Relaxed point defects in Ir2P3Sb (P21)

Each is one defect in a periodic cell, named by the atoms that it adds and removes. Nearby atoms may have rearranged, and its site needn't be the most stable one. Unless it was free, the lattice is the bulk crystal's, which may come from another functional.

P in place of one Sb atom (Ir24P37Sb11, charge -6), relaxed in r2SCAN+rVV10:
72
Lattice="1.4694 0 11.2504 8.2758 -6.0155 -5.6188 8.2758 6.0155 -5.6188" pbc="T T T"
Ir 14.107 0.086 -8.269
Sb 13.1 -2.237 -7.802
P 10.589 2.339 -6.253
P 10.541 -3.702 -6.175
P 13.491 0.754 -6.034
Ir 9.747 -0.037 -5.865
Ir 15.747 -0.031 -5.933
Ir 12.812 2.971 -5.391
P 9.008 -2.333 -5.17
P 9.101 3.808 -5.196
P 11.967 -0.701 -4.983
Sb 15.388 0.804 -3.508
P 9.444 -5.241 -3.41
Sb 9.443 0.741 -3.432
P 6.493 -3.81 -3.35
P 6.382 2.183 -3.22
P 12.326 2.223 -3.241
Ir 8.476 3.11 -3.028
Ir 8.614 -3.045 -2.843
Ir 5.859 0.056 -2.557
Ir 11.795 0.096 -2.577
P 8.021 5.344 -2.489
P 7.956 -0.906 -2.355
P 13.903 -0.807 -2.41
Sb 4.873 -2.293 -2.222
Sb 10.79 3.819 -2.172
Sb 10.892 -2.257 -2.138
P 14.271 2.342 -0.659
P 8.373 -3.74 -0.594
P 8.315 2.326 -0.641
P 5.212 0.733 -0.38
P 11.209 0.768 -0.366
Ir 13.47 -0.034 -0.268
Ir 7.501 -0.046 -0.231
Ir 1.5 0 -0.015
Ir 10.617 -3.051 0.284
Ir 4.551 2.983 0.251
Ir 10.542 3.002 0.259
P 6.828 -2.264 0.398
P 12.842 -2.272 0.409
P 6.815 3.759 0.359
P 3.713 -0.691 0.607
P 15.742 -0.664 0.597
P 9.722 5.357 0.567
P 9.723 -0.696 0.656
Sb 7.145 0.721 2.211
Sb 13.225 0.787 2.174
P 10.087 -3.834 2.369
P 4.089 2.185 2.365
P 10.107 2.217 2.405
Ir 6.123 -2.886 2.57
Ir 12.212 -2.935 2.648
Ir 6.216 3.083 2.586
Ir 12.204 3.112 2.632
Ir 9.424 -5.935 2.819
Ir 3.351 0.117 2.842
Ir 9.539 0.092 3.025
P 11.648 -0.807 3.245
P 5.476 -0.742 3.324
Sb 8.499 -2.23 3.369
Sb 8.533 3.798 3.444
P 6.07 2.28 5.039
P 8.984 -5.279 5.144
P 3.024 0.718 5.163
P 8.955 0.736 5.265
Ir 5.32 -0.033 5.555
Ir 8.164 -3.057 5.707
Ir 8.288 2.979 5.888
P 4.552 -2.218 6.043
P 7.486 -0.734 6.258
Sb 4.915 0.722 7.94
P 3.244 -0.758 9.007

P in place of one Sb atom (Ir24P37Sb11, charge -8), relaxed in r2SCAN+rVV10:
72
Lattice="1.4694 0 11.2504 8.2758 -6.0155 -5.6188 8.2758 6.0155 -5.6188" pbc="T T T"
Ir 14.109 0.069 -8.274
Sb 13.151 -2.286 -7.856
P 10.541 -3.707 -6.175
P 10.547 2.357 -6.205
P 13.488 0.749 -6.045
Ir 15.742 -0.022 -5.917
Ir 9.742 -0.024 -5.845
Ir 12.811 2.972 -5.385
P 9.004 -2.332 -5.162
P 8.997 3.756 -5.119
P 11.957 -0.696 -4.999
Sb 15.395 0.807 -3.5
P 9.444 -5.259 -3.394
P 6.491 -3.824 -3.35
Sb 9.445 0.763 -3.406
P 6.49 2.209 -3.315
P 12.344 2.228 -3.23
Ir 8.606 -3.054 -2.833
Ir 8.581 3.103 -2.821
Ir 5.87 0.058 -2.585
Ir 11.799 0.101 -2.581
P 8.038 5.31 -2.453
P 13.902 -0.803 -2.412
P 7.958 -0.902 -2.349
Sb 4.88 -2.288 -2.219
Sb 10.878 -2.246 -2.142
Sb 10.868 3.833 -2.134
P 14.276 2.336 -0.652
P 8.358 -3.739 -0.59
P 8.341 2.324 -0.576
P 5.212 0.732 -0.406
P 11.214 0.767 -0.362
Ir 13.464 -0.034 -0.266
Ir 7.505 -0.043 -0.215
Ir 1.489 -0.004 0.003
Ir 4.545 2.986 0.222
Ir 10.596 -3.039 0.283
Ir 10.587 2.994 0.294
P 6.821 -2.26 0.392
P 12.825 -2.278 0.392
P 6.818 3.761 0.365
P 3.704 -0.691 0.6
P 15.73 -0.7 0.56
P 9.736 5.362 0.562
P 9.721 -0.692 0.653
Sb 7.144 0.739 2.213
Sb 13.231 0.779 2.186
P 4.07 2.203 2.341
P 10.094 -3.827 2.37
P 10.111 2.213 2.409
Ir 6.145 -2.884 2.57
Ir 12.215 -2.932 2.645
Ir 6.176 3.092 2.555
Ir 12.209 3.107 2.658
Ir 9.436 -5.927 2.801
Ir 3.372 0.135 2.839
Ir 9.542 0.085 3.003
P 11.649 -0.806 3.264
P 5.493 -0.734 3.317
Sb 8.511 -2.227 3.376
Sb 8.516 3.81 3.369
P 6.004 2.285 5.005
P 8.983 -5.299 5.141
P 3.017 0.727 5.159
P 8.919 0.763 5.231
Ir 5.299 -0.035 5.551
Ir 8.163 -3.06 5.707
Ir 8.163 2.967 5.714
P 4.563 -2.222 6.057
P 7.48 -0.722 6.244
Sb 4.922 0.722 7.944
P 3.245 -0.76 9.032

P in place of one Sb atom (Ir24P37Sb11, charge -7, atomic moments summing to 0.7 μB), relaxed in r2SCAN+rVV10:
72
Lattice="1.4694 0 11.2504 8.2758 -6.0155 -5.6188 8.2758 6.0155 -5.6188" pbc="T T T"
Ir 14.103 0.071 -8.26
Sb 13.149 -2.284 -7.848
P 10.55 -3.701 -6.188
P 10.551 2.358 -6.212
P 13.49 0.75 -6.037
Ir 9.739 -0.021 -5.856
Ir 15.752 -0.02 -5.908
Ir 12.811 2.974 -5.38
P 9.022 -2.32 -5.185
P 9.001 3.762 -5.135
P 11.963 -0.694 -4.995
Sb 15.411 0.802 -3.492
P 9.431 -5.258 -3.405
Sb 9.448 0.766 -3.414
P 6.466 -3.826 -3.323
P 6.482 2.208 -3.308
P 12.35 2.225 -3.227
Ir 8.594 -3.057 -2.871
Ir 8.576 3.107 -2.842
Ir 5.872 0.062 -2.58
Ir 11.799 0.099 -2.58
P 8.032 5.31 -2.454
P 7.958 -0.9 -2.361
P 13.902 -0.805 -2.408
Sb 4.871 -2.276 -2.207
Sb 10.868 -2.25 -2.147
Sb 10.862 3.829 -2.136
P 8.359 -3.739 -0.603
P 8.342 2.325 -0.585
P 14.284 2.333 -0.648
P 5.215 0.739 -0.407
P 11.212 0.766 -0.362
Ir 13.464 -0.037 -0.263
Ir 7.505 -0.046 -0.223
Ir 1.48 -0.004 -0.03
Ir 4.548 2.988 0.226
Ir 10.589 -3.039 0.279
Ir 10.587 2.993 0.292
P 6.821 -2.261 0.391
P 12.822 -2.278 0.39
P 6.821 3.761 0.368
P 3.696 -0.693 0.598
P 15.717 -0.709 0.574
P 9.739 5.36 0.574
P 9.717 -0.692 0.655
Sb 7.143 0.736 2.209
Sb 13.229 0.778 2.184
P 4.065 2.2 2.339
P 10.098 -3.823 2.376
P 10.111 2.213 2.409
Ir 6.155 -2.888 2.577
Ir 12.217 -2.927 2.638
Ir 6.174 3.09 2.557
Ir 12.213 3.106 2.657
Ir 9.461 -5.929 2.842
Ir 3.357 0.13 2.82
Ir 9.542 0.086 3.016
P 11.651 -0.805 3.257
P 5.484 -0.736 3.313
Sb 8.514 -2.229 3.393
Sb 8.515 3.805 3.376
P 6.005 2.281 5.004
P 8.958 -5.288 5.167
P 3.018 0.725 5.157
P 8.918 0.763 5.235
Ir 5.297 -0.037 5.547
Ir 8.179 -3.071 5.736
Ir 8.162 2.968 5.726
P 4.566 -2.224 6.056
P 7.479 -0.721 6.253
Sb 4.936 0.734 7.933
P 3.274 -0.769 9.011

P in place of one Sb atom (Ir64P97Sb31, charge -2), loosely relaxed in r2SCAN+rVV10:
192
Lattice="8.2758 12.031 -5.6188 -8.2758 12.031 5.6188 15.7522 0 5.6358" pbc="T T T"
P 9.513 12.778 -3.41
P 6.388 8.22 -3.219
P 6.405 14.204 -3.247
Ir 8.486 9.138 -3.026
Ir 8.542 14.996 -3.041
Ir 5.852 12.109 -2.606
Ir 11.733 12.146 -2.551
P 8.044 11.351 -2.464
P 13.866 11.235 -2.408
Sb 4.83 9.795 -2.17
Sb 4.832 15.78 -2.178
Sb 10.806 9.805 -2.138
P 2.31 8.323 -0.655
P 2.311 14.344 -0.657
P 8.34 14.314 -0.654
P 2.321 2.285 -0.586
P 8.314 8.341 -0.65
P 14.322 8.337 -0.64
P 14.321 14.347 -0.638
P 2.311 20.39 -0.625
P 5.197 6.769 -0.374
P 11.202 6.772 -0.366
P 5.215 12.778 -0.396
P 17.216 12.787 -0.359
P 5.203 18.79 -0.378
Ir 1.464 5.97 -0.272
Ir 7.473 5.982 -0.274
Ir 1.463 11.996 -0.284
Ir 7.491 12.008 -0.287
Ir 13.468 12.007 -0.262
Ir 19.494 12.002 -0.274
P 11.192 12.794 -0.348
Ir 1.467 18.02 -0.275
Ir 7.481 17.989 -0.286
Ir 4.545 2.979 0.286
Ir 4.539 8.988 0.266
Ir 10.548 8.991 0.289
Ir 16.554 8.991 0.287
Ir 4.545 14.998 0.259
Ir 10.55 15.007 0.291
Ir 16.555 15.005 0.289
Ir 4.558 21.017 0.289
P 0.827 3.723 0.375
P 6.814 3.76 0.375
P 0.805 9.77 0.367
P 6.818 9.781 0.356
P 12.818 9.783 0.386
P 18.838 9.784 0.381
P 0.806 15.796 0.367
P 6.826 15.773 0.357
P 12.823 15.796 0.385
P 0.839 21.855 0.429
P 3.697 11.335 0.629
P 21.773 11.363 0.623
P 3.699 17.35 0.646
P 3.696 5.317 0.652
P 9.699 5.325 0.655
P 9.705 11.341 0.66
P 15.71 11.342 0.661
P 9.705 17.351 0.655
Sb 1.183 12.793 2.147
Sb 7.206 12.796 2.147
Sb 7.203 18.817 2.145
Sb 7.185 0.763 2.155
Sb 1.184 6.752 2.163
Sb 7.205 6.781 2.158
Sb 13.214 6.785 2.166
Sb 19.218 6.775 2.176
Sb 13.215 12.8 2.177
Sb 19.252 12.792 2.165
Sb 1.191 18.831 2.159
Sb 13.217 18.818 2.169
P 4.093 2.202 2.412
P 10.092 2.202 2.41
P -1.914 8.208 2.414
P 4.1 8.21 2.403
P 10.108 8.215 2.423
P 16.123 8.211 2.424
P -1.92 14.227 2.408
P 4.097 14.229 2.393
P 10.112 14.231 2.421
P 16.125 14.229 2.424
P 4.095 20.254 2.419
P 10.102 20.25 2.411
Ir 6.21 3.089 2.591
Ir 12.197 3.102 2.573
Ir 0.199 9.092 2.574
Ir 6.212 9.104 2.568
Ir 12.218 9.111 2.596
Ir 18.234 9.106 2.588
Ir 0.197 15.12 2.572
Ir 6.209 15.122 2.566
Ir 12.221 15.125 2.596
Ir 18.237 15.117 2.587
Ir 6.205 21.144 2.591
Ir 12.21 21.137 2.578
Ir -2.461 6.077 3.034
Ir 3.527 6.095 3.045
Ir -2.483 12.111 3.048
Ir 3.519 12.112 3.011
Ir 9.542 12.114 3.04
Ir -2.472 18.129 3.039
Ir 3.527 18.134 3.043
Ir 9.535 18.133 3.046
Ir 9.535 6.101 3.055
Ir 15.546 6.094 3.056
Ir 15.551 12.111 3.052
Ir 15.553 18.131 3.055
P -0.357 5.123 3.194
P 5.639 5.206 3.217
P 11.646 5.215 3.224
P 17.651 5.188 3.229
P -0.374 11.212 3.206
P 5.63 11.218 3.185
P 11.646 11.226 3.239
P 17.667 11.224 3.217
P -0.365 17.237 3.208
P 5.638 17.239 3.207
P 11.647 17.241 3.224
P 17.665 17.238 3.224
Sb 2.547 3.76 3.473
Sb 8.54 3.777 3.476
Sb 14.548 3.757 3.455
Sb -3.484 9.795 3.477
Sb 2.531 9.786 3.455
Sb 8.539 9.792 3.468
Sb 14.555 9.787 3.481
Sb -3.483 15.801 3.465
Sb 2.533 15.806 3.455
Sb 8.539 15.809 3.461
Sb 14.557 15.807 3.48
Sb 8.535 21.824 3.474
P 12.072 2.308 4.968
P 0.04 8.318 4.965
P 6.04 8.335 4.971
P 12.046 8.337 4.998
P 0.036 14.344 4.966
P 6.032 14.346 4.961
P 12.042 14.345 5
P 12.062 20.37 4.978
P 15.039 0.714 5.2
P 2.914 12.786 5.236
P 8.916 12.784 5.242
P 2.925 6.77 5.252
P 8.935 6.774 5.267
P 14.94 6.761 5.264
Ir -0.786 11.994 5.342
Ir 5.174 11.999 5.298
P -3.067 12.776 5.273
P 14.936 12.782 5.264
Ir 5.205 18.018 5.347
P 8.935 18.803 5.258
P 14.948 18.815 5.261
Ir 5.204 5.985 5.353
Ir 11.211 5.987 5.362
Ir 11.193 11.998 5.377
Ir 11.208 18.016 5.358
Ir -6.705 12.032 5.62
Ir 14.309 2.948 5.883
Ir 2.258 8.986 5.888
Ir 8.267 8.994 5.896
Ir 14.278 8.987 5.912
Ir 2.25 15.011 5.888
Ir 8.273 15.016 5.882
Ir 14.281 15.004 5.909
Ir 14.297 21.038 5.9
P 10.562 3.759 5.997
P -1.454 9.772 5.991
P 4.536 9.78 5.983
P 10.532 9.788 6.036
P 4.535 15.795 5.988
P 10.542 15.786 6.018
P 7.407 11.338 6.224
P 7.436 5.324 6.282
P 13.451 5.305 6.278
P -4.527 11.342 6.318
P 1.422 11.336 6.27
P 13.426 11.339 6.295
P 7.434 17.352 6.276
P 13.441 17.357 6.283
Sb 4.863 12.808 7.732
Sb 10.947 6.806 7.799
Sb 10.88 12.744 7.853
P 7.835 8.224 8.042
P 7.816 14.205 8.002
Ir 9.941 15.105 8.222
Ir 9.929 9.13 8.254
Ir 7.168 12.108 8.483
Ir 1.237 12.117 8.672
P 3.352 11.225 8.819
P 9.268 11.265 9.004
Sb 6.266 9.807 9.078

P in place of one Sb atom (Ir64P97Sb31, charge -4), relaxed in r2SCAN+rVV10:
192
Lattice="8.2758 12.031 -5.6188 -8.2758 12.031 5.6188 15.7522 0 5.6358" pbc="T T T"
P 9.424 12.796 -3.455
P 6.383 8.227 -3.22
P 6.383 14.213 -3.248
Ir 8.478 9.143 -3.031
Ir 8.514 15.009 -3.048
Ir 11.605 12.148 -2.763
Ir 5.824 12.12 -2.598
P 8.02 11.366 -2.491
P 13.75 11.272 -2.315
Sb 4.831 9.8 -2.161
Sb 10.796 9.829 -2.158
Sb 4.829 15.792 -2.167
P 8.355 14.314 -0.662
P 2.297 2.29 -0.598
P 2.309 8.329 -0.644
P 8.319 8.359 -0.648
P 14.323 8.355 -0.619
P 14.331 14.315 -0.593
P 2.316 14.35 -0.643
P 2.296 20.397 -0.624
P 5.195 6.775 -0.371
P 11.204 6.789 -0.367
P 5.222 12.783 -0.39
P 11.283 12.758 -0.433
P 5.2 18.799 -0.37
Ir 1.458 5.977 -0.269
Ir 7.47 5.99 -0.268
Ir 1.478 12 -0.257
Ir 7.504 12.016 -0.294
Ir 19.506 12.008 -0.271
P 17.224 12.783 -0.333
Ir 1.461 18.027 -0.266
Ir 7.477 17.998 -0.278
Ir 13.602 12.003 -0.097
Ir 4.538 2.997 0.261
Ir 4.54 8.992 0.273
Ir 10.559 9.01 0.277
Ir 16.573 8.996 0.303
Ir 4.544 15.004 0.268
Ir 10.561 15.001 0.275
Ir 16.556 15.01 0.301
Ir 4.541 21.028 0.274
P 0.811 3.727 0.372
P 6.8 3.76 0.388
P 0.807 9.777 0.382
P 6.825 9.793 0.362
P 12.853 9.819 0.428
P 18.842 9.787 0.388
P 0.805 15.801 0.377
P 6.83 15.777 0.358
P 12.824 15.783 0.395
P 0.819 21.861 0.418
P 3.691 5.322 0.65
P 3.705 11.344 0.642
P 9.758 11.373 0.618
P 21.758 11.367 0.623
P 3.698 17.359 0.649
P 9.694 5.334 0.656
P 15.77 11.344 0.701
P 9.704 17.346 0.654
Sb 7.216 12.798 2.139
Sb 7.116 0.72 2.201
Sb 1.175 6.757 2.17
Sb 7.19 6.778 2.168
Sb 13.206 6.791 2.169
Sb 19.214 6.778 2.18
Sb 1.18 12.798 2.168
Sb 19.24 12.802 2.165
Sb 1.188 18.842 2.165
Sb 7.191 18.842 2.151
Sb 13.205 18.822 2.171
Sb 13.231 12.813 2.256
P 4.064 2.182 2.368
P 10.069 2.204 2.413
P -1.92 8.215 2.419
P 4.096 8.211 2.409
P 10.111 8.223 2.41
P 16.124 8.218 2.435
P -1.921 14.231 2.412
P 4.095 14.233 2.401
P 10.116 14.23 2.401
P 16.128 14.235 2.441
P 4.082 20.266 2.416
P 10.081 20.264 2.421
Ir 6.195 3.078 2.602
Ir 12.18 3.106 2.574
Ir 0.194 9.099 2.586
Ir 6.206 9.11 2.574
Ir 12.218 9.11 2.624
Ir 18.24 9.107 2.605
Ir 0.194 15.128 2.584
Ir 6.207 15.125 2.568
Ir 12.216 15.132 2.624
Ir 18.239 15.13 2.602
Ir 12.195 21.143 2.581
Ir 6.18 21.161 2.618
Ir -2.471 6.087 3.037
Ir 3.518 6.095 3.047
Ir -2.482 12.116 3.037
Ir 3.518 12.115 3.02
Ir 9.55 12.121 3.034
Ir -2.476 18.135 3.039
Ir 3.525 18.139 3.045
Ir 9.528 6.106 3.053
Ir 15.538 6.098 3.056
Ir 15.58 12.12 3.102
Ir 9.524 18.141 3.051
Ir 15.544 18.138 3.055
P -0.366 5.135 3.202
P 5.625 5.193 3.225
P 11.637 5.219 3.227
P 17.643 5.194 3.232
P -0.379 11.219 3.224
P 5.634 11.229 3.188
P 17.681 11.227 3.238
P -0.367 17.245 3.215
P 5.639 17.247 3.209
P 11.635 17.247 3.224
P 17.659 17.249 3.232
P 11.653 11.23 3.263
Sb 14.536 3.76 3.45
Sb 8.542 15.808 3.448
Sb 2.539 3.745 3.454
Sb 8.519 3.777 3.481
Sb -3.493 9.803 3.47
Sb 2.528 9.789 3.464
Sb 8.544 9.8 3.456
Sb 14.561 9.8 3.49
Sb -3.492 15.807 3.452
Sb 2.53 15.812 3.463
Sb 14.557 15.812 3.487
Sb 8.504 21.84 3.49
P 12.06 2.314 4.968
P 0.025 8.331 4.981
P 6.03 8.337 4.972
P 12.041 8.345 5.007
P 0.02 14.348 4.985
P 6.024 14.349 4.959
P 12.036 14.353 5.012
P 12.053 20.373 4.979
P 15.002 0.726 5.193
P 2.904 12.788 5.244
P 8.911 12.788 5.234
P 2.916 6.768 5.256
P 8.929 6.78 5.265
P 14.934 6.767 5.266
Ir 5.166 12 5.304
P -3.089 12.781 5.255
P 14.941 12.79 5.283
P 8.929 18.807 5.26
P 14.942 18.823 5.26
Ir 5.198 5.983 5.358
Ir 11.206 5.993 5.365
Ir -0.805 12.002 5.358
Ir 11.178 12.003 5.396
Ir 5.2 18.022 5.352
Ir 11.203 18.021 5.363
Ir -6.753 12.037 5.568
Ir 14.28 2.96 5.876
Ir 2.243 8.991 5.894
Ir 8.257 9.001 5.886
Ir 14.279 8.993 5.918
Ir 2.239 15.015 5.892
Ir 8.264 15.02 5.873
Ir 14.282 15.013 5.918
Ir 14.276 21.04 5.892
P 10.555 3.765 6.003
P -1.478 9.786 6.017
P 4.523 9.781 5.985
P 10.522 9.795 6.04
P 4.527 15.798 5.989
P 10.533 15.793 6.017
P 7.398 11.346 6.217
P 7.43 5.326 6.283
P 13.441 5.314 6.28
P -4.563 11.342 6.25
P 1.4 11.345 6.282
P 13.425 11.347 6.299
P 7.431 17.356 6.274
P 13.44 17.366 6.282
Sb 4.845 12.81 7.733
Sb 10.94 6.81 7.802
Sb 10.875 12.753 7.861
P 7.824 8.231 8.035
P 7.805 14.209 7.994
Ir 9.928 15.112 8.219
Ir 9.92 9.13 8.252
Ir 7.154 12.113 8.476
Ir 1.215 12.123 8.68
P 3.332 11.231 8.821
P 9.254 11.265 8.978
Sb 6.253 9.815 9.073
